Relaxed surfaces of SbCdCu (F-43m)

Miller indices refer to the conventional cell with roughly a = 6.3 Å. A slab's termination, or an adsorbate's site, needn't be the most stable one. Unless it was free, the lattice is the bulk crystal's, which may come from another functional.

A (210) slab (14 Cd, 14 Cu and 14 Sb atoms), relaxed in r2SCAN with the first 16 atoms held:
42
Lattice="7.7287 0 0 -2.5762 11.5213 0 0 0 24.2575" pbc="T T F"
Cd 2.576 2.304 10.718
Sb 3.864 5.185 10.718
Cd 5.152 8.065 10.718
Sb -1.288 10.945 10.718
Cu 0 1.728 11.423
Cu 2.576 7.489 11.423
Sb 5.152 1.152 12.129
Cd 6.441 4.032 12.129
Sb 0 6.913 12.129
Cd 1.288 9.793 12.129
Cu 3.864 3.456 12.834
Cu -1.288 9.217 12.834
Cd 0 0 13.54
Sb 1.288 2.88 13.54
Cd 2.576 5.761 13.54
Sb 3.864 8.641 13.54
Cd 3.87 6.074 7.568
Sb -1.458 7.627 7.883
Sb 3.778 1.708 7.963
Cd -0.051 10.293 8.032
Cu 5.145 3.851 8.744
Cu 2.579 4.024 8.674
Cu 5.044 9.832 8.803
Cd 1.195 6.49 8.926
Cd 6.365 0.76 9.144
Sb 2.522 9.244 9.218
Sb 0.006 3.491 9.265
Cu -1.283 5.746 9.98
Cu 3.853 0.012 10.097
Cu -0.049 5.249 14.201
Cu 2.615 10.893 14.277
Sb 5.134 4.604 15.025
Sb 0.073 10.362 14.986
Cd 4.057 1.774 15.103
Cd -1.112 7.548 15.446
Cu 1.377 1.103 15.457
Cu 2.027 8.652 15.514
Cu 3.881 6.894 15.58
Cd -0.027 3.385 16.201
Sb 1.354 6.219 16.334
Sb 6.634 0.562 16.366
Cd 4.519 9.257 16.686

A (210) slab with H added as an adsorbate (14 Cd, 14 Cu, 1 H and 14 Sb atoms), relaxed in r2SCAN with the first 23 atoms held:
43
Lattice="7.7287 0 0 -2.5762 11.5213 0 0 0 24.2575" pbc="T T F"
Cd 3.87 6.074 6.318
Sb -1.458 7.627 6.633
Sb 3.778 1.708 6.713
Cd -0.051 10.293 6.782
Cu 2.579 4.024 7.424
Cu 5.145 3.851 7.494
Cu 5.044 9.832 7.553
Cd 1.195 6.49 7.676
Cd 6.365 0.76 7.894
Sb 0.006 3.491 8.015
Sb 2.522 9.244 7.968
Cu -1.283 5.746 8.73
Cu 3.853 0.012 8.847
Cd 2.576 2.304 9.468
Sb 3.864 5.185 9.468
Cd 5.152 8.065 9.468
Sb -1.288 10.945 9.468
Cu 0 1.728 10.173
Cu 2.576 7.489 10.173
Sb 5.152 1.152 10.879
Cd 6.441 4.032 10.879
Sb 0 6.913 10.879
Cd 1.288 9.793 10.879
Cu 3.926 3.395 11.644
Cu -1.237 9.139 11.653
Sb 1.364 2.868 12.16
Sb 3.91 8.631 12.161
Cd 2.56 5.696 12.303
Cd -2.518 11.519 12.315
Cu -0.027 5.232 12.932
Cu 2.662 10.932 13.025
Sb 5.198 4.625 13.732
Sb 0.124 10.284 13.659
Cd 4.266 1.849 14.149
Cu 1.591 1.165 14.215
Cu 3.94 6.899 14.246
Cd -1.045 7.551 14.215
Cu 2.096 8.609 14.17
Cd 0.126 3.374 14.901
Sb 6.767 0.555 15.086
Sb 1.4 6.186 15.074
H 2.668 1.803 15.231
Cd 4.514 9.226 15.393

A (210) slab with H added as an adsorbate (14 Cd, 14 Cu, 1 H and 14 Sb atoms), relaxed in r2SCAN with the first 23 atoms held:
43
Lattice="7.7287 0 0 -2.5762 11.5213 0 0 0 24.2575" pbc="T T F"
Cd 4.519 9.257 6.321
Sb 6.634 0.562 6.642
Sb 1.354 6.219 6.674
Cd -0.027 3.385 6.807
Cu 3.881 6.894 7.428
Cu 2.027 8.652 7.494
Cu 1.377 1.103 7.55
Cd -1.112 7.548 7.562
Cd 4.057 1.774 7.904
Sb 5.134 4.604 7.982
Sb 0.073 10.362 8.021
Cu 2.615 10.893 8.73
Cu -0.049 5.249 8.807
Cd 0 0 9.468
Sb 1.288 2.88 9.468
Cd 2.576 5.761 9.468
Sb 3.864 8.641 9.468
Cu 3.864 3.456 10.173
Cu -1.288 9.217 10.173
Sb 5.152 1.152 10.879
Cd 6.441 4.032 10.879
Sb 0 6.913 10.879
Cd 1.288 9.793 10.879
Cu 2.513 7.483 11.61
Cu -0.096 1.743 11.653
Sb 3.857 5.221 12.176
Sb -1.373 11.002 12.161
Cd 2.534 2.263 12.258
Cd 5.138 8.105 12.36
Cu 3.879 0.024 12.934
Cu 6.396 5.803 13.028
Sb -0.029 3.578 13.682
Sb 2.475 9.203 13.68
Cd 6.266 1.025 14.192
Cu 5.091 3.811 14.202
Cu 2.539 4.098 14.225
Cd 1.16 6.549 14.159
Cu 4.945 10.049 14.224
Cd -0.131 10.296 14.847
Sb 3.592 1.761 15.042
Sb -1.482 7.661 15.121
H 4.729 11.306 15.222
Cd 3.87 6.061 15.386

A (210) slab with H added as an adsorbate (14 Cd, 14 Cu, 1 H and 14 Sb atoms), relaxed in r2SCAN with the first 23 atoms held:
43
Lattice="7.7287 0 0 -2.5762 11.5213 0 0 0 24.2575" pbc="T T F"
Cd 4.519 9.257 6.321
Sb 6.634 0.562 6.642
Sb 1.354 6.219 6.674
Cd -0.027 3.385 6.807
Cu 3.881 6.894 7.428
Cu 2.027 8.652 7.494
Cu 1.377 1.103 7.55
Cd -1.112 7.548 7.562
Cd 4.057 1.774 7.904
Sb 5.134 4.604 7.982
Sb 0.073 10.362 8.021
Cu 2.615 10.893 8.73
Cu -0.049 5.249 8.807
Cd 0 0 9.468
Sb 1.288 2.88 9.468
Cd 2.576 5.761 9.468
Sb 3.864 8.641 9.468
Cu 3.864 3.456 10.173
Cu -1.288 9.217 10.173
Sb 5.152 1.152 10.879
Cd 6.441 4.032 10.879
Sb 0 6.913 10.879
Cd 1.288 9.793 10.879
Cu -0.093 1.754 11.611
Cu 2.506 7.499 11.648
Cd 2.464 2.296 12.215
Sb 3.859 5.207 12.173
Cd 5.164 7.935 12.209
Sb -1.393 10.988 12.255
Cu 3.783 0.021 12.949
Cu -1.251 5.74 12.983
Sb -0.042 3.474 13.783
Sb 2.508 9.224 13.777
Cd 6.472 0.607 13.855
Cd 1.114 6.485 14.05
Cu 2.533 4.121 14.197
Cu 5.035 9.679 14.164
Cu 5.121 4.189 14.333
Sb 4 1.917 14.833
Cd -0.089 9.961 14.784
Sb -1.557 7.479 15.147
Cd 3.618 6.187 15.466
H 3.326 1.375 16.315

A (210) slab (14 Cd, 14 Cu and 14 Sb atoms), relaxed in r2SCAN with the first 23 atoms held:
42
Lattice="7.7287 0 0 -2.5762 11.5213 0 0 0 24.2575" pbc="T T F"
Cd 3.87 6.074 6.318
Sb -1.458 7.627 6.633
Sb 3.778 1.708 6.713
Cd -0.051 10.293 6.782
Cu 2.579 4.024 7.424
Cu 5.145 3.851 7.494
Cu 5.044 9.832 7.553
Cd 1.195 6.49 7.676
Cd 6.365 0.76 7.894
Sb 0.006 3.491 8.015
Sb 2.522 9.244 7.968
Cu -1.283 5.746 8.73
Cu 3.853 0.012 8.847
Cd 2.576 2.304 9.468
Sb 3.864 5.185 9.468
Cd 5.152 8.065 9.468
Sb -1.288 10.945 9.468
Cu 0 1.728 10.173
Cu 2.576 7.489 10.173
Sb 5.152 1.152 10.879
Cd 6.441 4.032 10.879
Sb 0 6.913 10.879
Cd 1.288 9.793 10.879
Cu 3.924 3.453 11.586
Cu -1.223 9.151 11.678
Sb 1.391 2.87 12.215
Sb 3.916 8.602 12.171
Cd 5.095 11.45 12.213
Cd 2.53 5.706 12.313
Cu -0.055 5.23 12.947
Cu 2.623 10.841 13.017
Cd 4.104 1.741 13.837
Sb 5.159 4.581 13.772
Sb 0.106 10.318 13.755
Cu 1.405 1.064 14.093
Cd -1.086 7.512 14.201
Cu 2.083 8.612 14.201
Cu 3.913 6.879 14.27
Cd 0.042 3.349 14.886
Sb 6.687 0.549 15.065
Sb 1.379 6.202 15.089
Cd 4.535 9.236 15.37

A (210) slab (14 Cd, 14 Cu and 14 Sb atoms), relaxed in r2SCAN with the first 23 atoms held:
42
Lattice="7.7287 0 0 -2.5762 11.5213 0 0 0 24.2575" pbc="T T F"
Cd 4.519 9.257 6.321
Sb 6.634 0.562 6.642
Sb 1.354 6.219 6.674
Cd -0.027 3.385 6.807
Cu 3.881 6.894 7.428
Cu 2.027 8.652 7.494
Cu 1.377 1.103 7.55
Cd -1.112 7.548 7.562
Cd 4.057 1.774 7.904
Sb 5.134 4.604 7.982
Sb 0.073 10.362 8.021
Cu 2.615 10.893 8.73
Cu -0.049 5.249 8.807
Cd 0 0 9.468
Sb 1.288 2.88 9.468
Cd 2.576 5.761 9.468
Sb 3.864 8.641 9.468
Cu 3.864 3.456 10.173
Cu -1.288 9.217 10.173
Sb 5.152 1.152 10.879
Cd 6.441 4.032 10.879
Sb 0 6.913 10.879
Cd 1.288 9.793 10.879
Cu -0.065 1.776 11.599
Cu 2.505 7.501 11.651
Sb 3.846 5.204 12.182
Cd 5.16 7.952 12.246
Sb -1.41 11.021 12.229
Cd 2.533 2.279 12.263
Cu 3.788 0.01 12.894
Cu 6.438 5.718 13.03
Sb -0.026 3.495 13.76
Sb 2.46 9.235 13.78
Cd 6.301 0.761 13.852
Cd 1.152 6.489 14.112
Cu 4.983 9.809 14.108
Cu 5.091 3.868 14.212
Cu 2.556 4.046 14.262
Cd -0.13 10.291 14.902
Sb 3.734 1.725 15.018
Sb -1.516 7.642 15.104
Cd 3.831 6.072 15.399
